Relaxed point defects in In8SbAs7 (F-43m)

Each is one defect in a periodic cell, named by the atoms that it adds and removes. Nearby atoms may have rearranged, and its site needn't be the most stable one. Unless it was free, the lattice is the bulk crystal's, which may come from another functional.

Se in place of one As atom (As27In32Sb4Se, charge -1), relaxed in HSE06:
64
Lattice="0 12.2778 0 -12.2778 0 0 0 0 12.2778" pbc="T T T"
As -6.084 0.021 0.022
As -3.124 9.13 0.007
Sb -6.41 5.869 0.268
In -4.318 1.425 1.451
In -10.754 1.504 1.48
In -1.446 4.602 1.532
In -4.659 7.605 1.537
In -10.704 7.688 1.529
In -7.623 10.729 1.531
In -1.603 10.573 1.605
In -8.052 4.098 2.043
As -2.984 6.189 3.019
As -9.246 12.223 2.985
As -12.208 3.068 3.069
As -9.251 6.203 3.137
As -12.224 9.201 3.08
As -6.104 9.202 3.075
As -2.971 12.205 3.117
Se -5.595 2.977 3.158
In -8.029 1.998 4.13
In -1.454 1.536 4.602
In -10.751 4.648 4.64
In -7.644 7.685 4.611
In -1.601 7.813 4.552
In -10.695 10.738 4.617
In -4.638 10.786 4.604
In -4.318 4.69 4.705
Sb -6.37 0.206 5.926
As -6.084 6.114 6.114
As -2.972 3.025 6.206
As -9.241 3.14 6.191
Sb -0.117 6.188 6.213
As -9.166 9.211 6.157
As -3.119 9.262 6.152
As -12.234 12.262 6.151
In -4.643 1.539 7.62
In -10.699 1.516 7.68
In -7.624 4.604 7.682
In -10.674 7.733 7.717
In -4.598 7.668 7.687
In -7.639 10.737 7.683
In -1.521 10.743 7.67
In -1.607 4.535 7.843
As -3.125 12.263 9.144
As -12.23 3.055 9.211
As -6.105 3.062 9.214
As -9.172 6.145 9.19
As -6.139 9.179 9.235
As 0.001 9.2 9.215
As -9.17 12.256 9.21
As -3.129 6.128 9.289
In -1.606 1.577 10.594
In -7.646 1.526 10.732
In -10.706 4.607 10.718
In -10.672 10.689 10.689
In -4.596 10.727 10.745
In -4.659 4.593 10.815
In -7.672 7.633 10.774
In -1.529 7.66 10.753
As -9.249 3.008 12.21
As -2.983 3.109 12.225
Sb -0.118 12.201 12.224
As -12.225 6.149 12.262
As -9.168 9.215 12.27

C in place of one In atom (As28CIn31Sb4, charge -1), loosely relaxed in r2SCAN+rVV10:
64
Lattice="0 12.2778 0 -12.2778 0 0 0 0 12.2778" pbc="T T T"
As -3.06 3.07 0.031
As -0.037 6.124 0.032
As -9.198 9.2 0.021
As -3.031 9.237 0.009
As -6.134 12.233 0.021
Sb -6.208 6.061 0.058
Sb -11.983 0.269 0.206
As -9.502 2.748 0.31
In -4.608 1.517 1.526
In -10.745 7.652 1.525
C -10.699 1.534 1.588
In -1.474 4.516 1.619
In -4.558 7.72 1.61
In -7.749 10.797 1.588
In -1.48 10.785 1.552
In -7.841 4.426 1.658
As -9.426 0.303 2.733
As -11.953 2.827 2.728
As -3.036 0.018 3.056
As -6.108 3.06 3.094
As -3.039 6.135 3.075
As -9.209 6.154 3.099
As -12.248 9.226 3.054
As -6.147 9.238 3.069
In -7.821 1.589 4.457
In -1.404 1.583 4.477
In -10.703 4.448 4.453
In -1.582 7.753 4.545
In -4.525 10.697 4.539
In -10.698 10.859 4.479
In -4.58 4.623 4.627
In -7.648 7.69 4.623
As -12.258 0.012 6.1
Sb -6.175 0.019 6.077
As -3.031 3.038 6.104
As -9.204 3.076 6.139
Sb -12.262 6.098 6.078
As -9.233 9.236 6.102
As -6.153 6.119 6.169
As -3.059 9.222 6.158
In -10.731 1.52 7.653
In -4.563 1.571 7.744
In -7.686 4.588 7.722
In -1.589 4.552 7.715
In -10.699 7.698 7.74
In -4.599 7.659 7.67
In -7.708 10.672 7.706
In -1.507 10.766 7.662
As -3.011 0.009 9.241
As -12.272 3.048 9.197
As -3.076 6.128 9.228
As -12.267 9.248 9.232
As -6.134 9.184 9.221
As -9.204 12.262 9.199
As -6.205 3.021 9.284
As -9.258 6.058 9.289
In -4.57 4.529 10.712
In -7.737 7.692 10.704
In -1.519 7.68 10.742
In -4.581 10.743 10.733
In -1.515 1.591 10.781
In -10.68 10.739 10.765
In -7.763 1.461 10.865
In -10.812 4.491 10.875

C in place of one In atom (As28CIn31Sb4, atomic moments summing to 0.5 μB), loosely relaxed in r2SCAN+rVV10:
64
Lattice="0 12.2778 0 -12.2778 0 0 0 0 12.2778" pbc="T T T"
As -3.076 3.069 0.016
Sb -6.204 6.073 0.032
As -0.02 6.148 0.006
As -9.212 9.204 0.015
As -6.132 12.257 0.007
Sb -12 0.281 0.228
As -9.514 2.767 0.317
In -4.616 1.528 1.53
In -1.451 4.52 1.534
In -10.754 7.667 1.531
In -7.761 10.828 1.535
C -10.714 1.57 1.586
In -7.832 4.447 1.635
In -4.555 7.725 1.591
In -1.5 10.782 1.56
As -9.469 0.329 2.742
As -11.949 2.81 2.74
As -3.024 6.11 3.046
As -6.169 9.256 3.046
As -3.056 0.015 3.052
As -6.113 3.08 3.081
As -9.199 6.168 3.078
As -12.269 9.225 3.053
In -7.821 1.619 4.446
In -10.655 4.457 4.444
In -1.422 1.542 4.486
In -1.587 7.735 4.541
In -4.542 10.692 4.541
In -10.737 10.857 4.486
In -4.578 4.63 4.613
In -7.649 7.702 4.613
As -12.267 0.012 6.113
Sb -6.192 0.025 6.066
As -3.024 3.045 6.082
As -9.196 3.082 6.147
Sb -12.25 6.086 6.064
As -9.234 9.255 6.083
As -6.146 6.133 6.151
As -3.063 9.215 6.151
In -10.743 1.539 7.647
In -4.561 1.579 7.721
In -7.67 4.608 7.71
In -1.59 4.56 7.7
In -10.699 7.718 7.721
In -4.61 7.672 7.667
In -7.722 10.689 7.702
In -1.516 10.763 7.666
As -9.215 0.007 9.189
As -3.019 0.014 9.24
As -12.275 3.066 9.189
As -3.074 6.141 9.207
As -6.142 9.204 9.208
As -12.264 9.26 9.24
As -6.199 3.031 9.269
As -9.248 6.079 9.269
In -4.565 4.545 10.69
In -7.736 7.711 10.692
In -1.53 7.689 10.727
In -4.593 10.75 10.727
In -1.517 1.61 10.765
In -10.803 4.511 10.85
In -10.669 10.765 10.765
In -7.769 1.477 10.851
As -3.031 9.249 12.275

C in place of one In atom (As28CIn31Sb4, charge +1), loosely relaxed in r2SCAN+rVV10:
64
Lattice="0 12.2778 0 -12.2778 0 0 0 0 12.2778" pbc="T T T"
Sb -6.14 6.136 0.025
As -3.066 9.212 0.011
In -4.605 1.538 1.518
In -1.513 4.612 1.497
In -10.737 7.673 1.519
In -7.665 10.762 1.495
In -10.688 1.589 1.59
In -7.735 4.541 1.609
In -4.545 7.732 1.592
In -1.579 10.696 1.611
As -3.061 6.131 3.05
As -6.146 9.216 3.05
As -6.102 3.127 3.12
As -0.01 3.071 3.066
As -9.149 6.175 3.12
As -0.054 9.172 3.124
As -3.105 12.221 3.123
As -9.206 12.265 3.064
In -7.73 1.611 4.528
In -10.665 4.548 4.529
In -1.528 1.501 4.592
In -10.776 10.751 4.594
In -4.551 4.704 4.696
In -7.573 7.727 4.696
In -1.698 7.683 4.657
In -4.592 10.577 4.657
Sb -6.124 0.037 6.129
As -3.067 3.053 6.123
Sb -12.239 6.152 6.132
As -9.224 9.21 6.124
As -9.152 3.126 6.154
As -0.057 12.221 6.164
As -5.831 6.446 6.441
As -3.387 8.888 6.465
In -10.745 1.534 7.667
In -4.547 1.611 7.74
In -7.579 4.697 7.704
In -1.688 4.663 7.659
C -4.628 7.649 7.685
In -10.665 7.73 7.742
In -7.613 10.589 7.658
In -1.626 10.65 7.714
As -3.374 6.452 8.897
As -5.824 8.902 8.896
As -3.062 0.014 9.201
As -6.156 3.063 9.218
As -0.058 3.132 9.167
As -9.213 6.119 9.219
As -12.263 9.215 9.202
As -9.145 12.22 9.165
In -4.587 4.653 10.59
In -7.623 7.69 10.589
In -1.623 7.734 10.646
In -4.543 10.654 10.645
In -7.681 1.5 10.747
In -1.577 1.613 10.684
In -10.777 4.596 10.748
In -10.664 10.702 10.683
As -3.084 3.134 12.216
As -0.053 6.176 12.211
As -9.143 9.193 12.213
As -6.102 12.224 12.21
Sb -12.276 0.001 12.273
As -9.213 3.063 12.27

C in place of one In atom (As28CIn31Sb4, charge +1), relaxed in HSE06:
64
Lattice="0 12.2778 0 -12.2778 0 0 0 0 12.2778" pbc="T T T"
As -3.086 3.057 0.009
Sb -6.204 6.075 0.029
As -9.221 9.193 0.009
As -3.028 9.25 0.006
Sb -12.006 0.273 0.272
As -9.52 2.759 0.337
In -4.611 1.53 1.547
In -1.437 4.517 1.465
In -10.75 7.669 1.547
In -7.761 10.842 1.466
C -10.714 1.565 1.598
In -7.825 4.455 1.637
In -4.559 7.72 1.584
In -1.515 10.764 1.602
As -9.502 0.331 2.772
As -11.948 2.776 2.771
As -3.014 6.08 3.034
As -6.199 9.264 3.035
As -6.116 3.083 3.076
As -9.198 6.165 3.076
As -0.004 9.199 3.071
As -3.08 12.276 3.07
In -1.445 1.49 4.518
In -7.818 1.651 4.459
In -10.628 4.461 4.458
In -10.79 10.835 4.518
In -4.58 4.621 4.612
In -7.659 7.699 4.612
In -1.597 7.704 4.554
In -4.574 10.683 4.553
Sb -6.206 0.026 6.07
As -0.001 0.001 6.148
As -3.017 3.046 6.082
Sb -12.253 6.072 6.071
As -6.137 6.141 6.141
As -3.074 9.205 6.146
As -9.233 9.262 6.083
As -9.2 3.08 6.166
In -10.745 1.534 7.657
In -4.559 1.578 7.715
In -7.66 4.619 7.702
In -1.587 4.557 7.709
In -10.702 7.719 7.715
In -4.609 7.669 7.672
In -7.721 10.692 7.709
In -1.535 10.744 7.681
As -9.217 0.007 9.193
As -12.272 3.062 9.194
As -3.072 6.14 9.209
As -6.139 9.207 9.209
As -3.023 0.012 9.254
As -6.195 3.038 9.264
As -9.242 6.083 9.265
As -12.266 9.256 9.253
In -4.57 4.552 10.69
In -7.727 7.708 10.69
In -1.535 7.683 10.736
In -4.596 10.744 10.736
In -7.768 1.479 10.84
In -1.51 1.62 10.767
In -10.801 4.511 10.841
In -10.658 10.768 10.767
As -6.12 0.007 12.276
As -12.272 6.159 12.276

C in place of one In atom (As28CIn31Sb4, charge -1), loosely relaxed in HSE06:
64
Lattice="0 12.2778 0 -12.2778 0 0 0 0 12.2778" pbc="T T T"
As -3.059 3.071 0.027
As -0.032 6.128 0.027
As -9.197 9.201 0.019
As -3.027 9.238 0.015
As -6.135 12.236 0.02
Sb -6.206 6.061 0.057
Sb -11.983 0.272 0.209
As -9.5 2.755 0.301
In -4.607 1.52 1.525
In -10.742 7.653 1.526
C -10.699 1.54 1.582
In -7.835 4.431 1.647
In -1.47 4.52 1.613
In -4.561 7.716 1.608
In -7.749 10.799 1.59
In -1.475 10.79 1.552
As -9.428 0.299 2.737
As -11.962 2.828 2.733
As -3.037 0.017 3.057
As -6.112 3.061 3.091
As -9.209 6.147 3.096
As -3.037 6.134 3.072
As -12.252 9.224 3.055
As -6.145 9.241 3.07
In -7.814 1.579 4.458
In -1.409 1.583 4.482
In -10.709 4.451 4.457
In -4.528 10.7 4.546
In -10.698 10.855 4.481
In -4.58 4.622 4.623
In -7.649 7.688 4.62
In -1.578 7.747 4.55
As -12.26 0.01 6.101
Sb -6.174 0.016 6.079
As -3.036 3.039 6.106
As -9.206 3.068 6.135
Sb -12.26 6.098 6.08
As -9.231 9.233 6.103
As -6.15 6.119 6.168
As -3.057 9.22 6.159
In -10.735 1.521 7.655
In -4.569 1.568 7.741
In -7.686 4.586 7.716
In -1.587 4.554 7.708
In -10.702 7.696 7.738
In -4.599 7.66 7.674
In -7.704 10.673 7.701
In -1.508 10.764 7.67
As -3.016 0.009 9.243
As 0.001 3.051 9.2
As -3.075 6.124 9.227
As -12.263 9.249 9.239
As -6.135 9.187 9.223
As -9.205 12.258 9.197
As -6.205 3.022 9.282
As -9.252 6.061 9.284
In -4.576 4.531 10.716
In -7.733 7.687 10.709
In -1.522 7.681 10.743
In -4.582 10.741 10.739
In -1.512 1.586 10.784
In -10.682 10.748 10.774
In -7.763 1.46 10.858
In -10.81 4.497 10.866

Mo in place of one In atom (As28In31MoSb4, charge +3), loosely relaxed in r2SCAN+rVV10:
64
Lattice="0 12.2778 0 -12.2778 0 0 0 0 12.2778" pbc="T T T"
As -3.084 3.044 0.027
As -0.008 6.15 0.006
As -9.233 9.195 0.026
As -6.128 12.271 0.006
Sb -12.117 0.161 0.131
As -9.366 2.913 0.119
In -4.62 1.517 1.546
In -1.554 4.627 1.487
In -10.763 7.661 1.545
In -7.651 10.724 1.488
In -7.714 4.569 1.638
In -4.525 7.753 1.582
In -1.577 10.703 1.612
Mo -10.648 1.631 1.676
As -9.307 0.056 2.97
As -12.223 2.972 2.97
As -3.085 0.002 3.069
As -6.123 3.068 3.068
As -3.068 6.123 3.067
As -9.214 6.158 3.069
As -6.156 9.209 3.067
As 0 9.195 3.069
In -7.738 1.631 4.537
In -10.651 4.543 4.537
In -1.557 1.488 4.63
In -4.611 4.621 4.61
In -7.659 7.668 4.612
In -1.608 7.735 4.557
In -10.791 10.722 4.629
In -4.544 10.67 4.556
As -3.063 3.081 6.127
As -6.14 6.139 6.139
Sb -0.003 6.116 6.111
As -9.198 9.217 6.128
Sb -6.165 12.275 6.109
As -9.222 3.058 6.15
As -3.085 9.195 6.153
As -0.011 12.268 6.152
In -7.668 4.611 7.649
In -10.756 1.523 7.653
In -4.548 1.589 7.713
In -1.589 4.559 7.731
In -10.688 7.732 7.715
In -4.617 7.661 7.668
In -7.72 10.691 7.731
In -1.547 10.731 7.659
As -9.23 0.015 9.201
As -12.265 3.048 9.2
As -6.163 3.07 9.216
As -9.208 6.115 9.217
As -3.066 6.151 9.201
As -6.127 9.213 9.201
As -0.012 9.22 9.216
As -3.059 12.267 9.214
In -7.637 1.469 10.72
In -1.606 1.62 10.67
In -4.528 4.548 10.656
In -10.81 4.641 10.72
In -1.532 7.67 10.731
In -7.73 7.751 10.657
In -10.658 10.674 10.67
In -4.608 10.747 10.73
Sb -6.154 6.124 12.26
As -3.042 9.236 12.252

Mo in place of one In atom (As28In31MoSb4, charge +1, atomic moments summing to 1.7 μB), loosely relaxed in r2SCAN+rVV10:
64
Lattice="0 12.2778 0 -12.2778 0 0 0 0 12.2778" pbc="T T T"
As -3.087 3.057 0.007
Sb -6.154 6.124 0
As -9.221 9.192 0.006
Sb -12.16 0.119 0.079
As -9.321 2.958 0.081
In -4.619 1.525 1.538
In -1.543 4.607 1.495
In -10.754 7.662 1.538
In -7.671 10.735 1.495
In -7.751 4.529 1.592
In -4.546 7.733 1.579
In -1.562 10.719 1.578
Mo -10.66 1.62 1.676
As -9.269 0.05 3.002
As -12.23 3.009 3.003
As -3.076 0.001 3.061
As -6.133 3.073 3.066
As -9.207 6.148 3.066
As -3.065 6.125 3.066
As -6.154 9.214 3.067
As -0.001 9.204 3.06
In -7.739 1.615 4.537
In -10.664 4.541 4.536
In -1.596 7.733 4.545
In -4.545 10.682 4.545
In -1.547 1.51 4.608
In -4.612 4.609 4.604
In -7.67 7.668 4.605
In -10.769 10.733 4.607
Sb -6.146 0.003 6.121
As -3.069 3.071 6.128
Sb -12.275 6.133 6.121
As -6.139 6.14 6.137
As -9.209 9.211 6.128
As -3.077 9.202 6.146
As -0.004 12.275 6.138
As -9.211 3.069 6.152
In -10.751 1.528 7.66
In -4.553 1.593 7.737
In -7.666 4.613 7.667
In -1.591 4.558 7.721
In -10.686 7.726 7.736
In -4.611 7.667 7.67
In -7.72 10.688 7.721
In -1.536 10.742 7.659
As -9.217 0 9.193
As -6.165 3.067 9.223
As -0.001 3.062 9.193
As -9.212 6.114 9.222
As -3.073 6.144 9.207
As -6.135 9.206 9.207
As -0.011 9.223 9.22
As -3.056 12.267 9.22
In -7.684 1.499 10.746
In -1.583 1.605 10.695
In -10.78 4.596 10.745
In -4.552 4.551 10.68
In -7.727 7.726 10.681
In -1.536 7.67 10.74
In -10.673 10.696 10.695
In -4.609 10.742 10.74
As -0.005 6.142 12.276
As -3.051 9.227 12.269
As -6.137 12.274 12.276

Mo in place of one In atom (As28In31MoSb4, charge -1, atomic moments summing to 1.6 μB), loosely relaxed in r2SCAN+rVV10:
64
Lattice="0 12.2778 0 -12.2778 0 0 0 0 12.2778" pbc="T T T"
As -9.266 3.013 0.005
As -3.079 3.053 0.006
Sb -6.136 6.142 0.001
As -0.01 6.112 0.005
As -9.227 9.199 0.006
As -6.169 12.27 0.005
Sb -12.119 0.16 0.126
In -4.624 1.52 1.533
In -1.52 4.558 1.541
In -10.759 7.654 1.535
In -7.722 10.758 1.539
Mo -10.609 1.669 1.621
In -7.747 4.531 1.573
In -4.527 7.751 1.572
In -1.522 10.757 1.555
As -9.339 0.072 2.977
As -12.206 2.939 2.976
As -3.07 0 3.062
As -6.161 3.049 3.077
As -9.228 6.118 3.076
As -3.066 6.123 3.062
As -6.157 9.214 3.06
As -0.002 9.208 3.062
In -7.785 1.557 4.531
In -10.723 4.494 4.529
In -1.589 7.723 4.543
In -4.556 10.69 4.541
In -1.533 1.542 4.597
In -4.624 4.602 4.594
In -7.677 7.655 4.593
In -10.737 10.745 4.597
Sb -6.138 0.015 6.129
As -3.074 3.082 6.131
Sb -12.261 6.142 6.13
As -6.148 6.131 6.137
As -9.197 9.205 6.13
As -3.075 9.204 6.139
As -0.016 12.263 6.136
As -9.209 3.071 6.161
In -10.759 1.52 7.661
In -4.54 1.594 7.726
In -7.675 4.603 7.676
In -1.588 4.564 7.72
In -10.684 7.739 7.727
In -4.61 7.67 7.664
In -7.715 10.691 7.72
In -1.54 10.74 7.68
As -3.062 -0.001 9.222
As -6.146 3.066 9.211
As -0.021 3.054 9.199
As -9.213 6.133 9.211
As -3.073 6.148 9.215
As -6.132 9.206 9.216
As -0.002 9.218 9.22
As -9.226 12.258 9.2
In -7.689 1.522 10.727
In -1.55 1.548 10.742
In -4.548 4.544 10.69
In -10.758 4.591 10.727
In -7.735 7.73 10.692
In -10.732 10.728 10.741
In -1.524 7.667 10.752
In -4.614 10.755 10.753
As -3.034 9.245 12.267

Mo in place of one In atom (As28In31MoSb4, charge -3), relaxed in r2SCAN+rVV10:
64
Lattice="0 12.2778 0 -12.2778 0 0 0 0 12.2778" pbc="T T T"
Sb -0.009 12.267 0
In -4.589 1.541 1.522
In -1.519 4.624 1.529
In -10.735 7.689 1.524
In -7.652 10.759 1.528
In -10.682 1.595 1.581
In -7.729 4.547 1.596
In -4.551 7.727 1.585
In -1.601 10.674 1.602
As -3.066 0.005 3.069
As -6.108 3.085 3.066
As -0.012 3.061 3.073
As -3.089 6.115 3.081
As -9.19 6.168 3.066
As -12.272 9.21 3.071
As -6.161 9.19 3.081
As -9.217 12.264 3.073
In -7.717 1.592 4.531
In -10.684 4.56 4.531
In -1.604 7.733 4.544
In -4.542 10.675 4.545
In -1.54 1.52 4.616
In -10.757 10.736 4.618
In -4.663 4.654 4.688
In -7.623 7.615 4.687
As -12.275 0.003 6.136
As -9.19 3.087 6.12
As -3.065 3.07 6.125
Sb -0.025 6.117 6.148
As -9.207 9.211 6.126
Sb -6.159 12.252 6.148
As -3.103 9.174 6.174
As -5.968 6.31 6.347
In -10.732 1.545 7.649
In -7.624 4.653 7.634
Mo -4.525 7.751 7.618
In -4.543 1.582 7.721
In -10.696 7.734 7.721
In -1.536 10.739 7.656
In -1.678 4.589 7.779
In -7.685 10.597 7.779
As -3.267 6.286 9.069
As -5.989 9.007 9.071
As -9.184 0.004 9.172
As -12.272 3.093 9.174
As -6.145 3.069 9.205
As -9.209 6.131 9.205
As -0.023 9.197 9.223
As -3.08 12.253 9.222
In -4.518 4.566 10.647
In -7.712 7.757 10.647
In -7.665 1.518 10.739
In -1.578 1.597 10.663
In -10.76 4.614 10.743
In -1.608 7.619 10.704
In -10.678 10.699 10.664
In -4.658 10.67 10.703
As -6.111 0.002 12.263
As -9.201 3.076 12.259
As -3.049 3.084 12.272
Sb -6.146 6.131 12.258
As -12.276 6.167 12.265
As -9.192 9.227 12.273
As -3.067 9.212 12.272

Mo in place of one In atom (As28In31MoSb4, atomic moments summing to 2.4 μB), loosely relaxed in r2SCAN+rVV10:
64
Lattice="0 12.2778 0 -12.2778 0 0 0 0 12.2778" pbc="T T T"
As -9.274 3.005 -0.001
As -3.081 3.057 0.009
Sb -6.145 6.135 0
As -9.221 9.198 0.009
Sb -12.138 0.14 0.11
In -4.621 1.52 1.535
In -1.516 4.575 1.525
In -10.759 7.658 1.535
In -7.705 10.763 1.525
In -7.75 4.529 1.568
In -4.538 7.741 1.575
In -1.545 10.733 1.564
Mo -10.599 1.68 1.657
As -9.338 0.039 3.024
As -12.24 2.941 3.024
As -3.072 0 3.062
As -6.146 3.065 3.063
As -9.214 6.133 3.063
As -3.066 6.118 3.059
As -6.162 9.213 3.059
As -0.001 9.207 3.062
In -7.765 1.591 4.521
In -10.688 4.514 4.521
In -1.596 7.727 4.539
In -4.551 10.683 4.538
In -1.561 1.521 4.628
In -4.621 4.608 4.601
In -7.672 7.659 4.601
In -10.759 10.719 4.628
Sb -6.148 0.007 6.12
As -9.215 3.064 6.149
As -3.087 3.081 6.138
Sb -12.272 6.13 6.12
As -6.143 6.136 6.139
As -9.199 9.193 6.138
As -3.074 9.205 6.143
As -0.013 12.267 6.141
In -10.758 1.521 7.661
In -4.549 1.597 7.734
In -7.671 4.608 7.665
In -1.595 4.556 7.721
In -10.682 7.73 7.734
In -4.611 7.667 7.666
In -7.721 10.683 7.721
In -1.536 10.743 7.674
As -6.15 3.075 9.208
As -0.003 3.065 9.196
As -9.205 6.129 9.208
As -3.072 6.146 9.21
As -6.132 9.206 9.21
As -0.007 9.219 9.227
As -9.213 12.276 9.196
As -3.06 12.272 9.227
In -7.673 1.527 10.724
In -1.566 1.591 10.711
In -4.549 4.55 10.684
In -10.753 4.606 10.724
In -7.729 7.729 10.684
In -1.534 7.665 10.748
In -10.687 10.714 10.71
In -4.615 10.745 10.749
As -0.003 6.122 12.276
As -3.047 9.232 12.267
As -6.157 12.276 12.276

Mo in place of one In atom (As28In31MoSb4, charge +2, atomic moments summing to 1.1 μB), loosely relaxed in r2SCAN+rVV10:
64
Lattice="0 12.2778 0 -12.2778 0 0 0 0 12.2778" pbc="T T T"
As -3.086 3.049 0.013
As -0.008 6.147 0.002
As -9.229 9.193 0.013
As -6.132 12.271 0.001
Sb -12.139 0.14 0.079
As -9.346 2.933 0.071
In -4.617 1.521 1.54
In -1.544 4.609 1.488
In -10.759 7.663 1.539
In -7.669 10.734 1.488
In -7.735 4.547 1.619
In -4.523 7.754 1.584
In -1.556 10.724 1.591
Mo -10.643 1.635 1.668
As -9.291 0.055 2.996
As -12.222 2.99 2.996
As -6.132 3.065 3.067
As -9.217 6.149 3.068
As -3.066 6.115 3.064
As -6.164 9.211 3.063
As -0.005 9.198 3.063
As -3.082 12.275 3.063
In -7.744 1.615 4.538
In -10.667 4.538 4.541
In -1.551 1.504 4.612
In -4.616 4.61 4.607
In -7.669 7.664 4.608
In -1.601 7.734 4.552
In -10.775 10.727 4.613
In -4.546 10.677 4.55
As -3.066 3.074 6.128
As -6.141 6.138 6.138
Sb -0.003 6.123 6.122
As -9.206 9.213 6.13
As -3.083 9.197 6.148
Sb -6.158 12.277 6.117
As -0.005 12.274 6.139
As -9.217 3.064 6.153
In -10.753 1.527 7.661
In -4.549 1.588 7.727
In -7.666 4.612 7.663
In -1.594 4.56 7.728
In -10.689 7.73 7.73
In -4.616 7.663 7.67
In -7.718 10.687 7.727
In -1.538 10.74 7.656
As -9.224 0.001 9.199
As -6.161 3.069 9.222
As -0.001 3.055 9.199
As -9.208 6.116 9.223
As -3.071 6.15 9.208
As -6.128 9.209 9.207
As -0.008 9.226 9.216
As -3.053 12.27 9.216
In -7.657 1.483 10.732
In -1.588 1.604 10.697
In -4.531 4.548 10.678
In -10.796 4.62 10.733
In -7.728 7.747 10.678
In -1.527 7.672 10.733
In -10.674 10.692 10.697
In -4.606 10.751 10.733
Sb -6.16 6.118 12.266
As -3.041 9.237 12.256

Mo in place of one In atom (As28In31MoSb4, charge +2, atomic moments summing to 1.2 μB), loosely relaxed in HSE06:
64
Lattice="0 12.2778 0 -12.2778 0 0 0 0 12.2778" pbc="T T T"
As -3.081 3.048 0.007
As -9.231 9.198 0.006
Sb -12.141 0.138 0.088
As -9.339 2.94 0.074
In -4.614 1.525 1.537
In -1.537 4.605 1.485
In -10.755 7.666 1.537
In -7.674 10.741 1.485
In -7.742 4.539 1.619
In -4.524 7.754 1.585
In -1.543 10.736 1.584
Mo -10.65 1.629 1.672
As -9.286 0.05 2.995
As -12.228 2.994 2.996
As -6.135 3.062 3.065
As -9.219 6.146 3.067
As -3.068 6.108 3.059
As -6.171 9.21 3.059
As -0.006 9.201 3.06
As -3.079 12.273 3.06
In -7.749 1.612 4.535
In -10.669 4.532 4.537
In -4.548 10.683 4.549
In -1.545 1.505 4.608
In -4.617 4.605 4.607
In -7.674 7.662 4.608
In -1.596 7.732 4.55
In -10.774 10.734 4.609
Sb -6.162 0.002 6.114
As -3.066 3.068 6.124
As -6.142 6.136 6.138
Sb 0.001 6.119 6.117
As -9.211 9.212 6.124
As -3.079 9.2 6.144
As -0.005 12.274 6.139
As -9.216 3.064 6.153
In -10.749 1.529 7.665
In -4.55 1.585 7.725
In -7.668 4.611 7.67
In -1.591 4.561 7.72
In -10.693 7.729 7.727
In -4.614 7.665 7.669
In -7.718 10.689 7.72
In -1.535 10.743 7.664
As -6.164 3.064 9.224
As -0.003 3.059 9.197
As -9.214 6.115 9.225
As -3.07 6.148 9.208
As -6.131 9.21 9.207
As -0.003 9.226 9.219
As -9.219 12.276 9.197
As -3.053 12.275 9.219
In -7.669 1.488 10.74
In -1.571 1.597 10.706
In -4.532 4.55 10.686
In -10.791 4.609 10.741
In -7.728 7.747 10.685
In -1.528 7.676 10.737
In -10.681 10.708 10.706
In -4.603 10.751 10.737
Sb -6.169 6.11 12.273
As -0.005 6.146 12.276
As -3.043 9.236 12.266
As -6.133 12.274 12.276

Mo in place of one In atom (As28In31MoSb4, atomic moments summing to 2.5 μB), relaxed in HSE06:
64
Lattice="0 12.2778 0 -12.2778 0 0 0 0 12.2778" pbc="T T T"
As -3.077 3.056 0.007
Sb -6.142 6.136 0
As -0.003 6.125 0
As -9.223 9.203 0.007
As -3.045 9.234 0.001
As -6.154 12.276 0
Sb -12.133 0.146 0.117
In -4.62 1.523 1.535
In -1.512 4.569 1.528
In -10.755 7.66 1.535
In -7.71 10.767 1.528
Mo -10.591 1.688 1.648
In -7.751 4.527 1.554
In -4.543 7.737 1.574
In -1.534 10.745 1.562
As -9.346 0.027 3.031
As -12.252 2.933 3.031
As -6.155 3.065 3.061
As -9.214 6.124 3.061
As -3.065 6.116 3.058
As -6.163 9.214 3.058
As -0.004 9.206 3.062
As -3.073 12.275 3.062
In -7.77 1.582 4.519
In -10.697 4.509 4.52
In -1.593 7.72 4.542
In -4.559 10.686 4.542
In -1.56 1.515 4.629
In -4.62 4.602 4.598
In -7.677 7.659 4.598
In -10.765 10.72 4.63
Sb -6.152 0.008 6.118
As -9.216 3.063 6.145
As -3.085 3.075 6.138
Sb -12.271 6.127 6.119
As -6.143 6.135 6.135
As -9.204 9.194 6.138
As -3.073 9.206 6.141
As -0.013 12.266 6.148
In -10.755 1.523 7.666
In -4.553 1.589 7.728
In -7.674 4.606 7.665
In -1.59 4.558 7.716
In -10.691 7.727 7.728
In -4.61 7.669 7.667
In -7.72 10.688 7.715
In -1.537 10.742 7.68
As -3.059 -0.001 9.231
As -6.144 3.072 9.204
As -0.003 3.066 9.199
As -9.207 6.135 9.204
As -3.07 6.145 9.21
As -6.134 9.208 9.21
As -0.002 9.221 9.231
As -9.212 12.276 9.198
In -7.668 1.526 10.722
In -1.552 1.585 10.723
In -10.753 4.611 10.722
In -4.552 4.551 10.689
In -7.728 7.727 10.689
In -10.693 10.727 10.722
In -1.534 7.669 10.752
In -4.61 10.745 10.752
As -9.262 3.017 12.246
